Relaxed structures: Fm-3m Th(110) on Im-3m Ir3Ge7(110)

6 cells of Th(110) on 2 of Ir3Ge7(110), with [1-1-1] along [001]; the film is strained by −0.3% and −0.3% in the plane and +1.1% along its normal. The learned potential PET-MAD placed the film on the substrate, for up to three pairs of terminations. DFT then relaxed up to 6 Å on each side of the interface, with the rest of the substrate held and the rest of the film rigid, and the same atoms of each slab alone.

The interface (Ge56Ir24Th42), relaxed in r2SCAN+rVV10:
122
Lattice="5.008 7.0824 0 -10.0161 7.0824 0 0 0 38.4" pbc="T T F"
Ge -6.131 4.335 7.32
Ge 1.381 4.335 7.32
Ge -6.377 9.805 7.328
Ge 1.135 9.805 7.328
Ge -0.813 2.28 8.788
Ge -1.696 4.811 8.792
Ge -7.606 7.074 8.792
Ge -4.926 7.09 8.788
Ge -0.094 7.074 8.792
Ge 2.586 7.09 8.788
Ge -3.317 9.362 8.788
Ge -4.2 11.893 8.792
Ir 1.677 2.371 9.047
Ir -4.181 4.712 9.047
Ir 3.331 4.712 9.047
Ir -0.827 9.453 9.047
Ge 1.211 4.452 10.366
Ge -6.224 9.709 10.367
Ge 1.288 9.709 10.367
Ge -1.293 11.535 10.366
Ir -1.69 1.194 11.042
Ge 0.82 1.162 10.98
Ir -8.328 5.891 11.048
Ge -3.327 5.92 10.981
Ir -0.816 5.891 11.048
Ge 4.185 5.92 10.981
Ge -1.684 8.244 10.98
Ir -4.194 8.277 11.042
Ge -1.253 3.543 11.875
Ge -6.26 7.085 11.877
Ge 1.252 7.085 11.877
Ge -3.757 10.626 11.875
Ir -3.306 2.338 12.968
Ge 1.666 2.356 12.999
Ir -6.71 4.745 12.968
Ge -4.17 4.727 12.999
Ir 0.802 4.745 12.968
Ge 3.342 4.727 12.999
Ir -5.81 9.42 12.968
Ge -0.838 9.438 12.999
Ge -1.252 0.885 13.519
Ge -8.764 6.197 13.519
Ge -1.252 6.197 13.519
Ge -3.756 7.968 13.519
Ir 0.8 1.153 14.99
Ge -0.015 3.545 15.028
Ge -5.85 5.908 15.03
Ir -3.322 5.923 15.048
Ge 1.71 5.905 14.999
Ge 0.838 8.24 15.042
Ge -6.673 8.259 15.035
Ge -5.008 10.632 15.042
Ge -2.504 10.623 15.048
Ge -2.527 3.497 15.109
Ir -1.69 8.208 15.06
Ir -5.807 13.031 15.082
Ge -3.73 7.959 16.531
Ge -1.244 0.918 16.619
Ge -1.292 6.097 16.588
Ge -8.787 6.231 16.573
Ir 0.809 4.787 17.018
Ge -8.263 9.548 16.954
Ge -4.206 4.663 17.058
Ir -6.778 4.822 17.102
Ir -5.746 9.391 17.09
Ge -0.858 9.403 17.1
Ir 1.67 9.337 17.157
Ge -6.635 11.745 17.2
Ge 1.254 7.006 18.076
Ge -6.24 7.082 18.21
Ge -3.592 10.741 18.278
Ge -9.161 7.712 18.502
Ir -0.929 5.687 19.021
Ir -4.063 8.301 18.996
Ir 3.416 8.005 19.116
Ge -3.375 5.88 19.182
Ge -2.172 3.317 19.328
Ge -1.674 8.081 19.342
Ge 3.094 5.597 19.7
Th 0.875 3.428 19.816
Th -0.33 10.706 19.783
Ir -7.543 5.566 19.903
Th -5.17 10.471 20.757
Th 0.619 7.083 20.992
Th -9.747 6.95 21.197
Th -5.323 7.055 21.153
Th -2.251 5.088 21.983
Th -2.221 1.847 22.222
Th -2.382 8.683 22.502
Th 2.601 5.127 22.768
Th -7.556 8.926 22.819
Th -2.403 12.166 22.803
Th 0.211 10.454 24.214
Th -0.008 3.447 24.393
Th -4.81 6.9 24.434
Th 0.094 6.949 24.425
Th -4.875 10.405 24.459
Th -4.935 14.032 24.524
Th -2.389 5.157 26.191
Th 2.619 5.157 26.191
Th -7.397 8.698 26.191
Th -2.389 8.698 26.191
Th 2.619 8.698 26.191
Th -2.389 12.239 26.191
Th 0.113 3.4 27.872
Th -4.894 6.941 27.872
Th 0.113 6.941 27.872
Th -4.895 10.482 27.872
Th 0.114 10.482 27.872
Th -4.895 14.024 27.872
Th -2.388 5.181 29.599
Th 2.62 5.181 29.599
Th -7.396 8.722 29.599
Th -2.388 8.722 29.599
Th 2.62 8.722 29.599
Th -2.388 12.264 29.599
Th 0.117 3.418 31.207
Th -4.891 6.959 31.207
Th 0.117 6.959 31.207
Th -4.891 10.5 31.207
Th 0.117 10.5 31.207
Th -4.891 14.041 31.207

The strained slab of Fm-3m Th(110) alone (Th42), relaxed in r2SCAN+rVV10:
42
Lattice="5.008 7.0824 0 -10.0161 7.0824 0 0 0 24" pbc="T T F"
Th 0.054 3.416 6.811
Th -4.973 6.95 6.81
Th 0.044 6.957 6.812
Th -4.965 10.492 6.809
Th 0.036 10.492 6.812
Th -4.954 14.036 6.809
Th -2.465 5.177 8.417
Th 2.553 5.18 8.419
Th -7.469 8.721 8.422
Th -2.472 8.717 8.422
Th 2.553 8.72 8.417
Th -2.468 12.259 8.424
Th 0.043 3.414 10.288
Th -4.97 6.951 10.29
Th 0.042 6.952 10.286
Th -4.969 10.495 10.293
Th 0.04 10.49 10.287
Th -4.965 14.038 10.292
Th -2.463 5.196 12.023
Th 2.545 5.196 12.023
Th -7.471 8.737 12.023
Th -2.463 8.737 12.023
Th 2.545 8.737 12.023
Th -2.463 12.278 12.023
Th 0.04 3.439 13.704
Th -4.968 6.98 13.704
Th 0.04 6.98 13.704
Th -4.968 10.522 13.704
Th 0.04 10.522 13.704
Th -4.968 14.063 13.704
Th -2.461 5.22 15.431
Th 2.547 5.22 15.431
Th -7.469 8.761 15.431
Th -2.461 8.761 15.431
Th 2.547 8.761 15.431
Th -2.461 12.303 15.431
Th 0.043 3.457 17.039
Th -4.965 6.998 17.039
Th 0.043 6.998 17.039
Th -4.965 10.539 17.039
Th 0.043 10.539 17.039
Th -4.965 14.081 17.039

The interface (Ge56Ir24Th42), relaxed in r2SCAN+rVV10:
122
Lattice="5.008 7.0824 0 -10.0161 7.0824 0 0 0 38.4" pbc="T T F"
Ge -1.252 3.545 7.432
Ge -3.756 10.628 7.432
Ge -4.311 4.76 8.227
Ge 3.201 4.76 8.227
Ge -8.221 9.366 8.195
Ge -0.709 9.366 8.195
Ir -3.167 2.456 8.354
Ir 0.668 4.623 8.353
Ir -5.671 9.538 8.354
Ir -1.836 11.705 8.353
Ge -8.867 6.427 8.55
Ge -1.355 6.427 8.55
Ge -3.676 7.758 8.584
Ge 3.837 7.758 8.584
Ge -5.862 5.899 10.253
Ge 1.65 5.899 10.253
Ge -6.672 8.267 10.254
Ge 0.84 8.267 10.254
Ir 0.805 1.139 10.436
Ge -0.013 3.482 10.351
Ge -2.49 3.593 10.358
Ir -3.318 5.937 10.429
Ir 4.194 5.937 10.429
Ir -1.699 8.221 10.436
Ge -2.517 10.565 10.351
Ge -4.994 10.676 10.358
Ge -1.224 6.173 11.812
Ge -3.79 7.982 11.814
Ge 3.722 7.982 11.814
Ge -3.728 13.255 11.812
Ir -6.713 4.748 12.418
Ge -4.196 4.721 12.387
Ir 0.8 4.748 12.418
Ge 3.317 4.721 12.387
Ge -8.328 9.442 12.388
Ir -5.809 9.416 12.421
Ge -0.816 9.442 12.388
Ir 1.703 9.416 12.421
Ge -1.252 3.541 13.395
Ge -6.26 7.082 13.395
Ge 1.252 7.082 13.395
Ge -3.756 10.624 13.395
Ge 0.828 1.17 14.415
Ge -3.321 5.921 14.385
Ir -0.799 5.875 14.395
Ir -4.187 8.31 14.393
Ge -1.661 8.26 14.419
Ir 3.305 8.285 14.408
Ir -3.31 12.944 14.428
Ge -5.834 12.978 14.396
Ge -3.733 2.64 14.925
Ge 1.23 4.415 14.929
Ge -6.25 9.735 14.934
Ge -1.288 11.517 14.961
Ir 1.683 2.403 16.427
Ir -4.197 4.666 16.36
Ir 3.287 4.657 16.356
Ge -4.973 7.058 16.427
Ir -0.792 9.49 16.436
Ge -1.63 4.736 16.501
Ge 2.604 7.011 16.52
Ge -7.478 7.125 16.464
Ge 0.068 7.07 16.471
Ge -3.403 9.529 16.496
Ge -0.849 2.277 16.55
Ge -4.242 12.062 16.683
Ge -3.635 2.736 17.901
Ge -6.196 9.956 18.043
Ge 1.236 4.404 18.06
Ge -1.113 11.401 18.13
Ge -1.823 8.219 18.308
Ir -4.329 8.173 18.55
Ge -3.338 5.524 18.603
Ir -0.755 5.891 18.574
Ge 0.805 1.447 18.717
Ir -8.097 6.18 18.694
Ir 3.156 8.213 18.665
Ge 1.464 6.551 19.684
Ge -6.577 8.094 19.684
Th -3.764 10.749 19.792
Ge -5.394 13.442 19.817
Th -1.19 3.332 20.192
Th 0.189 9.105 20.423
Th 2.558 3.825 20.648
Th -5.682 5.58 20.712
Th -2.615 7.202 20.913
Th -8.511 7.673 21.975
Th -0.081 5.605 22.331
Th 3.058 7.052 22.256
Th -5.181 8.984 22.433
Th -3.412 4.259 22.707
Th -1.826 10.263 22.74
Th -0.871 2.564 24.207
Th 2.368 3.725 24.236
Th -4.393 12.009 24.151
Th -6.042 6.155 24.253
Th 0.702 8.46 24.265
Th -2.643 7.241 24.38
Th -3.49 4.329 26.021
Th -0.151 5.51 26.021
Th 3.187 6.69 26.021
Th -8.498 7.87 26.021
Th -5.16 9.051 26.021
Th -1.821 10.231 26.021
Th -0.973 2.562 27.702
Th 2.366 3.742 27.702
Th -5.981 6.103 27.702
Th -2.642 7.284 27.702
Th 0.697 8.464 27.702
Th -4.311 12.005 27.702
Th -3.468 4.339 29.429
Th -0.129 5.519 29.429
Th 3.21 6.7 29.429
Th -8.476 7.88 29.429
Th -5.137 9.06 29.429
Th -1.798 10.241 29.429
Th -0.957 2.571 31.037
Th 2.382 3.751 31.037
Th -5.965 6.112 31.037
Th -2.626 7.293 31.037
Th 0.712 8.473 31.037
Th -4.296 12.014 31.037

The interface (Ge56Ir24Th42), relaxed in r2SCAN+rVV10:
122
Lattice="5.008 7.0824 0 -10.0161 7.0824 0 0 0 38.4" pbc="T T F"
Ge 0.786 1.124 7.508
Ge -3.304 5.966 7.503
Ge 4.208 5.966 7.503
Ge -1.718 8.207 7.508
Ir -0.914 5.951 7.826
Ir -4.11 8.215 7.824
Ir 3.402 8.215 7.824
Ir -3.418 13.033 7.826
Ge -1.263 3.543 8.367
Ge -6.267 7.082 8.367
Ge 1.245 7.082 8.367
Ge -3.767 10.625 8.367
Ge 1.718 2.435 9.48
Ge -4.228 4.65 9.477
Ge 3.284 4.65 9.477
Ge -0.786 9.517 9.48
Ir -3.275 2.315 9.647
Ir -6.748 4.773 9.645
Ir 0.764 4.773 9.645
Ir -5.779 9.397 9.647
Ge -1.274 6.206 10.162
Ge -3.741 7.951 10.159
Ge 3.771 7.951 10.159
Ge -3.778 13.289 10.162
Ge 0.002 3.528 11.62
Ge -2.509 3.552 11.626
Ge -5.831 5.902 11.626
Ge 1.681 5.902 11.626
Ge -6.693 8.261 11.623
Ge 0.819 8.261 11.623
Ge -5.013 10.635 11.626
Ge -2.502 10.611 11.62
Ir 0.801 1.136 11.685
Ir -3.309 5.947 11.688
Ir 4.203 5.947 11.688
Ir -1.703 8.219 11.685
Ge -1.252 0.885 13.187
Ge -8.764 6.197 13.187
Ge -1.252 6.197 13.187
Ge -3.756 7.968 13.187
Ir -3.295 2.33 13.745
Ge 1.673 2.38 13.69
Ge -4.193 4.694 13.68
Ir 0.787 4.753 13.75
Ge -0.817 9.467 13.679
Ge -6.69 11.775 13.675
Ir -1.716 11.828 13.745
Ir -5.803 9.404 13.757
Ge -1.262 3.57 14.716
Ge -6.296 7.069 14.739
Ge 1.283 7.096 14.744
Ge -3.75 10.588 14.711
Ir -1.673 1.203 15.699
Ge -3.322 5.864 15.71
Ge 4.143 5.94 15.681
Ir -0.775 5.959 15.71
Ge -9.125 8.248 15.739
Ir -4.236 8.196 15.705
Ge -1.688 8.286 15.706
Ir -3.329 12.967 15.691
Ge -6.265 4.521 16.325
Ge 1.24 4.494 16.272
Ge 1.258 9.635 16.326
Ge -6.25 9.668 16.301
Ge -0.785 2.525 17.572
Ge -4.217 11.638 17.55
Ir -6.692 11.775 17.615
Ir 1.701 2.433 17.702
Ir -4.106 4.591 17.692
Ir -0.907 9.556 17.695
Ge -5.058 6.953 17.83
Ge 0.054 7.19 17.845
Ge -3.337 9.096 17.843
Ge -1.669 5.063 17.859
Ge 2.883 7.133 18.137
Ge -7.915 7.014 18.177
Ge -2.733 3.35 19.613
Ge 1.874 4.407 19.641
Ge -2.347 10.851 19.615
Ge -7.084 9.21 19.912
Th -0.113 1.764 20.32
Th -5.127 12.18 20.277
Th -4.925 5.33 20.448
Th -0.153 8.838 20.444
Th -4.356 8.57 20.608
Th -0.618 5.533 20.658
Th 2.418 6.995 22.334
Th -7.59 7.078 22.326
Th -2.654 3.481 22.57
Th 2.384 3.526 22.557
Th -2.462 10.627 22.575
Th -2.557 7.032 22.706
Th -0.109 1.696 24.193
Th -5.103 5.314 24.237
Th -0.027 8.788 24.242
Th -5.062 12.406 24.176
Th -0.048 5.27 24.304
Th -5.103 8.849 24.259
Th -2.574 3.514 26.02
Th 2.434 3.514 26.02
Th -7.582 7.056 26.02
Th -2.574 7.056 26.02
Th 2.434 7.056 26.02
Th -2.574 10.597 26.02
Th -0.071 1.758 27.701
Th -5.079 5.299 27.701
Th -0.071 5.299 27.701
Th -5.079 8.84 27.701
Th -0.071 8.84 27.701
Th -5.079 12.382 27.701
Th -2.572 3.539 29.428
Th 2.436 3.539 29.428
Th -7.58 7.08 29.428
Th -2.572 7.08 29.428
Th 2.436 7.08 29.428
Th -2.572 10.621 29.428
Th -0.068 1.776 31.036
Th -5.076 5.317 31.036
Th -0.068 5.317 31.036
Th -5.076 8.858 31.036
Th -0.068 8.858 31.036
Th -5.076 12.399 31.036
